Relaxed surfaces of TaZrAlO6 (P321)

Miller indices refer to the conventional cell with roughly a = 8.6 Å, c = 4.7 Å. A slab's termination, or an adsorbate's site, needn't be the most stable one. Unless it was free, the lattice is the bulk crystal's, which may come from another functional.

A (10-10) slab (5 Al, 30 O, 5 Ta and 5 Zr atoms), relaxed in r2SCAN:
45
Lattice="4.636 0 0 0 8.5339 0 0 0 26.6056" pbc="T T F"
O 1.766 5.443 7.357
O 0.657 0.015 7.615
O 0.801 2.732 7.589
Zr 2.041 7.173 8.166
Al 1.855 3.957 8.259
Ta 4.616 1.465 8.682
O 3.166 2.921 9.045
O 3.63 5.99 9.067
O 3.17 0.164 9.166
O 1.163 4.385 9.905
O 1.259 7.205 10.061
O 1.119 1.432 10.156
Ta 4.571 5.874 10.608
Al 2.329 0.051 10.838
Zr 2.304 3.079 11.081
O 3.406 7.199 11.558
O 3.386 1.381 11.675
O 3.625 4.45 11.688
O 1.224 0.013 12.421
O 1.035 5.58 12.421
O 0.998 2.861 12.61
Ta 0 1.187 13.303
Al 0 4.298 13.303
Zr 2.318 6.803 13.303
O 3.638 2.861 13.996
O 3.412 0.013 14.184
O 3.601 5.58 14.185
O 1.25 1.381 14.931
O 1.011 4.45 14.918
O 1.23 7.199 15.048
Zr 2.332 3.079 15.524
Al 2.307 0.051 15.768
Ta 0.065 5.874 15.997
O 3.517 1.432 16.45
O 3.377 7.205 16.545
O 3.473 4.385 16.701
O 1.466 0.164 17.439
O 1.006 5.99 17.538
O 1.47 2.921 17.561
Ta 0.02 1.465 17.924
Al 2.781 3.957 18.347
Zr 2.595 7.173 18.439
O 3.979 0.015 18.991
O 3.835 2.732 19.017
O 2.87 5.443 19.249

A (10-10) slab with Ta2O4 beyond the crystal's formula (12 Al, 76 O, 14 Ta and 12 Zr atoms, net moment 2 μB), relaxed in r2SCAN:
114
Lattice="8.5339 0 0 0 9.2719 0 0 0 31.7135" pbc="T T F"
O 0.007 1.999 8.199
O 2.62 1.385 8.252
O 5.314 1.722 8.544
O 7.091 4.248 8.562
O 4.107 4.367 8.72
Ta 1.042 0.607 8.836
O 1.451 7.927 8.823
O 4.523 8.305 8.928
O 7.622 8.728 8.974
Ta 5.879 0.225 9.507
Zr 3.669 2.536 9.531
Al 7.825 2.955 9.453
Ta 5.69 5.057 9.48
Al 0.068 7.246 9.829
Zr 3.182 7.121 9.879
O 7.124 6.329 10.22
O 7.117 1.634 10.436
O 1.363 5.988 10.452
O 1.353 1.086 10.577
O 4.536 1.293 10.868
O 4.563 6.087 10.947
O 8.458 3.66 11.009
O 5.541 3.863 11.086
O 2.858 3.759 11.227
O 5.753 8.56 11.32
O 0.016 8.138 11.404
O 2.91 8.322 11.427
Ta 1.188 4.682 11.98
Al 4.287 0.062 12.208
Zr 6.541 2.392 12.192
Al 4.224 4.728 12.153
Zr 6.669 7.005 12.159
Ta 1.144 0.047 12.352
O 2.815 0.98 12.919
O 2.795 5.621 12.895
O 8.494 5.892 12.946
O 8.412 1.308 12.99
O 5.56 1.045 13.232
O 5.571 5.667 13.198
O 1.365 3.389 13.63
O 4.501 3.569 13.613
O 4.461 8.249 13.744
O 1.372 8.034 13.804
O 7.156 3.455 13.884
O 7.135 8.041 13.931
Zr 3.058 2.365 14.333
Zr 3.102 6.92 14.362
Al 0.031 2.405 14.545
Al 0.019 6.95 14.576
Ta 5.865 0.006 14.945
Ta 5.886 4.637 14.887
O 1.385 1.26 15.326
O 7.217 1.255 15.448
O 1.393 5.869 15.378
O 7.231 5.848 15.475
O 4.362 1.229 15.554
O 4.382 5.825 15.577
O 0.115 3.446 16.137
O 2.964 3.424 16.239
O 0.095 8.043 16.16
O 5.66 3.403 16.335
O 2.95 8.016 16.265
O 5.652 8.012 16.387
Ta 1.619 4.635 16.826
Ta 1.599 9.266 16.768
Al 4.286 2.322 17.138
Al 4.298 6.867 17.168
Zr 7.369 2.352 17.352
Zr 7.325 6.907 17.38
O 2.868 1.231 17.783
O 2.889 5.817 17.83
O 5.639 1.238 17.91
O 0.194 1.023 17.969
O 0.234 5.703 18.101
O 5.632 5.883 18.084
O 1.304 3.605 18.515
O 1.293 8.227 18.482
O 4.145 7.964 18.724
O 4.227 3.38 18.768
O 7.062 3.651 18.819
O 7.082 8.292 18.794
Ta 5.411 9.225 19.362
Zr 2.274 6.88 19.522
Al 0.02 9.21 19.505
Zr 2.402 2.267 19.554
Al 8.491 4.544 19.56
Ta 5.455 4.59 19.734
O 7.177 0.95 20.287
O 4.283 1.134 20.309
O 1.486 0.712 20.394
O 7.125 5.513 20.486
O 1.275 5.409 20.627
O 4.191 5.612 20.704
O 0.296 3.185 20.767
O 0.269 7.979 20.845
O 5.62 8.186 21.136
O 5.63 3.284 21.261
O 2.85 7.637 21.277
O 2.857 2.943 21.493
Zr 7.448 2.151 21.834
Al 4.335 2.026 21.884
Ta 1.423 4.215 22.234
Zr 7.936 6.736 22.183
Ta 1.613 9.047 22.206
Al 3.558 6.317 22.26
O 3.355 0.544 22.739
O 0.256 0.967 22.785
O 5.718 1.345 22.89
Ta 5.309 8.664 22.877
O 8.374 4.905 22.993
O 2.824 5.024 23.151
O 1.047 7.55 23.17
O 4.274 7.273 23.514
O 6.887 7.887 23.462

A (10-10) slab with O10 beyond the crystal's formula (8 Al, 58 O, 8 Ta and 8 Zr atoms), relaxed in r2SCAN:
82
Lattice="8.5339 0 0 0 9.2719 0 0 0 29.0931" pbc="T T F"
O 6.558 9.193 8.06
O 6.357 0.783 8.903
O 8.142 6.087 8.903
O 0.765 5.552 8.991
O 5.715 7.648 9.033
O 0 3.347 10.001
O 5.568 3.637 10.031
O 8.417 8.358 10.034
O 2.838 3.782 10.054
O 5.544 8.387 10.136
O 2.772 8.607 10.066
Zr 6.857 2.418 10.706
Zr 7.064 6.938 10.72
Ta 1.289 4.409 10.84
Al 4.283 4.54 10.883
Al 4.128 0.042 11.008
Ta 1.231 9.121 11.042
O 2.905 5.743 11.401
O 2.812 1.177 11.548
O 0.062 5.907 11.644
O 5.563 1.03 11.688
O 0.043 1.269 11.71
O 5.615 5.707 11.656
O 1.378 3.397 12.485
O 7.129 3.382 12.54
O 4.368 3.723 12.523
O 1.418 7.966 12.512
O 4.35 8.331 12.51
O 7.177 8.013 12.554
Zr 3.162 6.806 13.031
Zr 3.096 2.289 13.136
Al 0.052 2.292 13.263
Al 0.085 6.896 13.279
Ta 5.94 0.017 13.488
Ta 5.912 4.639 13.489
O 1.462 1.191 14.113
O 7.247 1.246 14.098
O 1.494 5.804 14.079
O 7.27 5.851 14.06
O 4.463 1.273 14.247
O 4.465 5.875 14.26
O 0.198 3.397 14.833
O 0.196 7.999 14.846
O 3.003 3.421 15.033
O 5.761 3.468 15.014
O 2.98 8.026 14.995
O 5.729 8.081 14.98
Ta 1.645 4.633 15.604
Ta 1.673 9.255 15.605
Al 4.352 2.376 15.814
Al 4.319 6.98 15.831
Zr 7.363 6.983 15.957
Zr 7.429 2.466 16.062
O 2.91 1.259 16.539
O 0.083 0.941 16.583
O 5.685 1.306 16.581
O 0.101 5.549 16.57
O 2.862 5.89 16.553
O 5.645 5.875 16.608
O 4.329 3.365 17.449
O 1.348 3.565 17.437
O 4.31 8.003 17.383
O 1.296 8.242 17.405
O 7.079 8.094 17.545
O 7.172 3.528 17.692
Ta 5.498 0.151 18.052
Al 8.394 9.23 18.085
Al 0.016 4.732 18.21
Ta 5.556 4.863 18.253
Zr 2.797 2.334 18.374
Zr 2.59 6.854 18.387
O 7.039 0.665 19.027
O 1.277 0.885 18.957
O 7.105 5.49 19.039
O 4.15 0.914 19.059
O 1.301 5.635 19.062
O 4.267 5.925 19.092
O 1.448 1.624 20.06
O 5.032 3.72 20.102
O 3.875 3.185 20.19
O 2.09 8.488 20.19
O 2.291 0.079 21.033

A (10-10) slab with O10 beyond the crystal's formula (8 Al, 58 O, 8 Ta and 8 Zr atoms, net moment 8 μB), relaxed in r2SCAN:
82
Lattice="8.5339 0 0 0 9.2719 0 0 0 29.0931" pbc="T T F"
O 7.29 0.532 7.768
O 0.316 5.871 8.002
O 7.714 5.852 8.408
O 6.82 1.381 8.482
O 5.543 7.304 9.252
O 8.482 3.572 9.999
O 5.533 3.678 10.045
O 8.462 8.255 9.98
O 5.594 8.541 10.029
O 2.783 3.871 10.052
O 2.774 8.552 10.058
Zr 6.925 7.036 10.711
Zr 6.854 2.518 10.754
Al 4.253 4.582 10.897
Ta 1.272 4.419 10.986
Ta 1.233 9.085 10.995
Al 4.173 9.263 10.953
O 2.838 1.155 11.494
O 2.874 5.764 11.458
O 0.052 1.285 11.635
O 0.045 5.928 11.586
O 5.564 1.071 11.694
O 5.591 5.71 11.746
O 1.409 3.349 12.518
O 4.357 3.724 12.533
O 1.408 7.975 12.501
O 7.153 8.039 12.548
O 4.353 8.345 12.516
O 7.151 3.406 12.569
Zr 3.164 2.218 13.103
Zr 3.155 6.833 13.071
Al 0.072 6.892 13.242
Al 0.072 2.238 13.251
Ta 5.926 0.021 13.486
Ta 5.9 4.679 13.514
O 1.48 1.17 14.09
O 7.259 1.238 14.08
O 1.475 5.804 14.057
O 7.269 5.877 14.07
O 4.475 1.254 14.285
O 4.466 5.895 14.291
O 0.199 3.377 14.802
O 0.208 8.018 14.808
O 3.002 3.395 15.023
O 5.742 3.468 15.036
O 2.992 8.034 15.013
O 5.747 8.102 15.003
Ta 1.633 4.593 15.579
Ta 1.659 9.251 15.607
Al 4.339 7.034 15.842
Al 4.339 2.38 15.851
Zr 7.422 2.439 16.022
Zr 7.431 7.054 15.99
O 2.886 1.232 16.545
O 2.884 5.866 16.524
O 0.086 0.927 16.577
O 5.675 1.297 16.592
O 0.09 5.548 16.56
O 5.676 5.923 16.575
O 1.324 3.561 17.348
O 1.297 8.201 17.399
O 4.312 3.344 17.507
O 4.319 7.987 17.458
O 7.141 3.507 17.636
O 7.105 8.117 17.599
Al 8.44 0.009 18.14
Ta 5.5 0.187 18.098
Ta 5.539 4.853 18.107
Al 8.52 4.69 18.196
Zr 2.587 6.754 18.34
Zr 2.658 2.236 18.382
O 7.041 0.72 19.036
O 7.05 5.401 19.041
O 1.267 5.594 19.048
O 1.327 0.73 19.064
O 4.195 1.017 19.114
O 4.215 5.7 19.094
O 1.276 1.968 19.841
O 2.553 7.891 20.612
O 3.447 3.42 20.685
O 4.583 3.401 21.091
O 3.023 8.74 21.325

A (10-10) slab with Ta2O8 beyond the crystal's formula (5 Al, 38 O, 7 Ta and 5 Zr atoms, net moment 2 μB), relaxed in r2SCAN:
55
Lattice="4.636 0 0 0 8.5339 0 0 0 32.9731" pbc="T T F"
O 0.042 0.988 7.794
O 0.739 8.467 8.21
O 3.525 2.492 9.748
Ta 4.39 0.795 9.823
O 2.968 8.244 10.013
O 0.908 4.621 10.761
O 1.243 1.407 10.888
O 0.683 7.432 10.966
Zr 2.256 3.167 11.157
Al 2.13 8.42 11.622
Ta 0.064 5.898 11.916
O 3.5 1.324 12.192
O 3.325 4.431 12.367
O 3.179 7.112 12.447
O 1.23 0.135 13.245
O 1.237 2.984 13.15
O 1.167 5.726 13.382
Ta 4.634 1.63 13.721
Al 2.338 4.296 14.002
Zr 2.38 7.342 14.41
O 3.388 2.891 14.681
O 3.643 0.242 14.907
O 3.409 5.588 14.882
O 1.004 1.383 15.563
O 1.23 4.263 15.599
O 1.019 7.138 15.878
Al 0 0.086 16.487
Zr 2.318 2.54 16.487
Ta 0 5.429 16.487
O 3.617 7.138 17.095
O 3.632 1.383 17.41
O 3.406 4.263 17.374
O 0.993 0.242 18.066
O 1.227 5.588 18.091
O 1.248 2.891 18.293
Zr 2.256 7.342 18.563
Al 2.298 4.296 18.971
Ta 0.002 1.63 19.252
O 3.469 5.726 19.591
O 3.406 0.135 19.728
O 3.399 2.984 19.823
O 1.457 7.112 20.526
O 1.311 4.431 20.606
O 1.136 1.324 20.781
Ta 4.572 5.898 21.057
Al 2.506 8.42 21.351
Zr 2.38 3.167 21.816
O 3.952 7.432 22.007
O 3.393 1.407 22.085
O 3.728 4.621 22.212
O 1.668 8.244 22.96
Ta 0.246 0.795 23.15
O 1.11 2.492 23.226
O 3.897 8.467 24.763
O 4.594 0.988 25.179

A (10-10) slab with AlTaZrO4 beyond the crystal's formula (12 Al, 70 O, 12 Ta and 12 Zr atoms), relaxed in r2SCAN:
106
Lattice="8.5339 0 0 0 9.2719 0 0 0 30.7473" pbc="T T F"
O 4.906 6.63 7.944
O 7.272 4.505 8.102
O 4.426 3.788 8.302
O 4.064 0.36 8.526
O 1.389 2.674 8.525
O 7.381 8.71 8.495
O 1.585 7.225 8.777
Al 8.34 3.324 8.857
Ta 5.666 5.18 8.869
Zr 3.486 7.66 9.117
Ta 6.048 0.528 9.201
O 7.061 2.144 9.204
Zr 3.248 2.503 9.154
Al 8.464 7.561 9.242
O 7.204 6.393 9.839
O 4.362 6.117 10.284
O 4.684 1.705 10.523
O 8.518 3.747 10.625
O 5.389 8.466 10.615
O 5.693 4.157 10.701
O 2.755 3.815 10.786
O 0.043 8.281 10.89
O 2.764 8.704 10.862
Zr 6.636 2.414 11.347
Al 4.19 4.814 11.567
Zr 6.545 7.058 11.614
Al 4.271 0.3 11.694
Ta 1.155 4.551 11.862
Ta 1.218 9.213 12.01
O 2.678 5.734 12.291
O 2.769 1.187 12.423
O 8.496 1.35 12.407
O 8.444 5.924 12.448
O 5.654 1.08 12.71
O 5.335 5.874 12.755
O 4.336 3.717 13.199
O 4.364 8.395 13.218
O 1.304 3.395 13.295
O 7.07 3.428 13.35
O 1.415 7.967 13.372
O 7.149 8.067 13.39
Zr 3.272 6.857 13.864
Zr 3.095 2.333 14.006
Al 8.473 2.318 14.05
Al 0.019 6.903 14.057
Ta 5.857 4.567 14.33
Ta 5.899 0.049 14.361
O 1.375 1.214 14.881
O 1.413 5.82 14.876
O 7.19 5.851 14.892
O 7.23 1.264 14.989
O 4.387 1.268 15.116
O 4.356 5.826 15.173
O 0.089 3.446 15.574
O 0.12 8.003 15.632
O 2.963 8.008 15.759
O 2.923 3.421 15.855
O 5.68 3.452 15.872
O 5.642 8.057 15.866
Ta 1.59 4.705 16.417
Ta 1.632 9.223 16.387
Al 4.286 2.369 16.69
Zr 7.362 6.939 16.742
Al 4.206 6.954 16.697
Zr 7.538 2.415 16.883
O 2.882 1.205 17.357
O 5.682 1.305 17.375
O 2.803 5.844 17.397
O 0.097 0.876 17.529
O 0.069 5.554 17.548
O 5.571 5.877 17.452
O 1.068 3.398 17.993
O 1.387 8.191 18.038
O 4.177 3.348 18.299
O 4.229 7.922 18.341
O 7.036 8.085 18.324
O 6.945 3.538 18.456
Ta 5.485 0.059 18.737
Ta 5.422 4.721 18.885
Zr 2.278 2.214 19.133
Al 0.004 8.972 19.053
Al 8.457 4.458 19.18
Zr 2.369 6.858 19.4
O 7.031 0.568 19.885
O 4.31 0.991 19.858
O 1.426 5.115 20.046
O 7.022 5.457 19.961
O 1.122 0.806 20.133
O 4.252 5.525 20.122
O 0.417 7.567 20.224
O 0.095 3.155 20.464
O 2.937 2.879 20.908
Al 4.197 1.711 21.506
O 2.794 7.128 21.543
Ta 1.781 8.744 21.546
Zr 7.753 1.612 21.63
Zr 7.515 6.769 21.593
Ta 1.399 4.092 21.878
Al 4.073 5.948 21.89
O 5.852 2.047 21.971
O 5.655 6.598 22.223
O 8.331 8.912 22.221
O 3.115 0.562 22.252
O 0.159 5.484 22.445
O 3.005 4.767 22.645
O 0.639 2.642 22.803
